Relaxed surfaces of Ho6ReO12 (R-3)

Miller indices refer to the conventional cell with roughly a = 9.7 Å, c = 9.2 Å. A slab's termination, or an adsorbate's site, needn't be the most stable one. Unless it was free, the lattice is the bulk crystal's, which may come from another functional.

A (0001) slab (24 Ho, 48 O and 4 Re atoms, net moment 4 μB), relaxed in r2SCAN:
76
Lattice="9.7026 0 0 4.8513 8.4027 0 0 0 26.6061" pbc="T T F"
O 1.58 0.329 7.727
O 8.627 1.204 7.727
O 4.346 6.869 7.727
O 10.907 4.072 8.088
O 7.776 5.324 8.088
O 10.425 7.41 8.088
Re 0 0 8.58
Ho 8.88 3.524 8.584
Ho 11.913 5.929 8.584
Ho 8.314 7.353 8.584
Ho 6.315 0.92 8.975
Ho 2.491 2.474 8.975
Ho 5.748 5.008 8.975
O 4.083 1.005 9.204
O 6.791 3.034 9.204
O 3.68 4.364 9.204
O 10.208 1.521 9.744
O 5.915 7.204 9.744
O 12.984 8.08 9.744
O 9.12 3.981 10.741
O 11.398 5.907 10.741
O 8.59 6.917 10.741
O 6.091 1.165 11.114
O 2.814 2.546 11.114
O 5.649 4.693 11.114
Ho 4.012 0.672 11.573
Ho 7.115 3.138 11.573
Ho 3.427 4.592 11.573
Re 9.703 5.602 11.797
Ho 10.484 2.151 11.977
Ho 6.324 6.651 11.977
Ho 12.3 8.004 11.977
O 1.998 0.311 12.384
O 8.435 1.575 12.384
O 4.122 6.517 12.384
O 10.799 4.339 12.8
O 8.061 5.284 12.8
O 10.248 7.183 12.8
O 4.305 1.22 13.806
O 6.493 3.119 13.806
O 3.755 4.064 13.806
O 10.432 1.885 14.222
O 6.119 6.828 14.222
O 12.556 8.092 14.222
Ho 2.254 0.399 14.629
Ho 8.23 1.752 14.629
Ho 4.07 6.252 14.629
Re 4.851 2.801 14.809
Ho 11.126 3.81 15.034
Ho 7.439 5.264 15.034
Ho 10.542 7.731 15.034
O 8.905 3.71 15.492
O 11.739 5.857 15.492
O 8.463 7.238 15.492
O 5.964 1.486 15.865
O 3.156 2.495 15.865
O 5.434 4.422 15.865
O 1.57 0.322 16.862
O 8.638 1.198 16.862
O 4.346 6.882 16.862
O 10.874 4.039 17.402
O 7.763 5.369 17.402
O 10.471 7.398 17.402
Ho 8.805 3.394 17.631
Ho 12.063 5.929 17.631
Ho 8.239 7.483 17.631
Re 0 0 18.026
Ho 6.24 1.05 18.022
Ho 2.64 2.474 18.022
Ho 5.673 4.879 18.022
O 4.129 0.993 18.518
O 6.778 3.079 18.518
O 3.647 4.331 18.518
O 10.208 1.533 18.879
O 5.927 7.199 18.879
O 12.973 8.073 18.879

A (21-31) slab (24 Ho, 48 O and 4 Re atoms, net moment 4 μB), relaxed in r2SCAN:
76
Lattice="6.3904 0 0 2.9259 13.065 0 0 0 26.582" pbc="T T F"
O 6.439 7.614 7.663
O 3.104 9.255 7.839
O 6.111 11.425 7.984
O 0.472 0.383 8.134
O 3.076 5.801 8.092
Ho 4.412 7.554 8.391
Ho 7.322 9.527 8.444
O 2.877 1.659 8.493
O 1.29 3.668 8.609
Ho 7.365 13.026 8.693
Ho 3.99 3.988 8.846
Ho 7.471 6.114 8.833
Ho 4.117 10.914 8.806
Re 1.057 1.902 8.902
O 5.488 2.254 9.265
O 5.414 5.586 9.393
O 8.362 11.23 9.482
O 5.264 9.203 9.675
O 8.022 7.991 10.019
O 1.207 1.701 10.737
O 4.113 0.111 10.793
O 3.904 3.91 10.951
O 4.125 11.418 11.016
O 1.332 5.664 11.227
Ho 5.107 1.955 11.524
Ho 5.446 5.518 11.623
O 3.672 7.018 11.573
Ho 8.365 11.514 11.683
Re 1.966 7.536 11.817
Ho 4.935 9.533 11.828
Ho 2.015 3.572 11.972
Ho 5.174 13.016 12.058
O 6.474 7.762 12.24
O 2.541 9.308 12.259
O 6.244 3.569 12.48
O 6.359 11.14 12.524
O 6.27 0.339 12.762
O 3.242 1.855 12.761
O 5.099 5.654 13.821
O 2.071 7.171 13.82
O 2.097 3.94 14.102
O 4.908 9.434 14.058
O 8.726 11.266 14.323
O 4.793 12.812 14.342
Ho 6.093 7.558 14.524
Ho 6.326 3.937 14.61
Ho 6.332 11.041 14.753
Re 9.301 13.038 14.765
Ho 2.902 9.06 14.899
O 4.669 0.491 15.009
Ho 2.895 1.991 14.959
Ho 3.234 5.555 15.058
O 0.619 1.845 15.355
O 4.437 3.599 15.631
O 7.142 9.156 15.566
O 7.134 5.808 15.845
O 4.228 7.398 15.789
O 3.245 12.583 16.563
O 6.003 11.371 16.907
O 2.905 9.345 17.1
O 2.927 1.923 17.188
O 2.853 5.255 17.317
Ho 0.87 1.395 17.749
Ho 4.351 3.521 17.736
Re 7.284 5.607 17.68
Ho 7.15 9.66 17.776
Ho 3.902 7.548 17.889
O 7.051 3.841 17.973
O 5.464 5.85 18.089
Ho 3.945 11.047 18.138
Ho 6.855 13.02 18.191
O 7.869 7.126 18.448
O 5.265 1.708 18.49
O 5.156 9.149 18.598
O 8.163 11.32 18.743
O 4.828 12.96 18.919
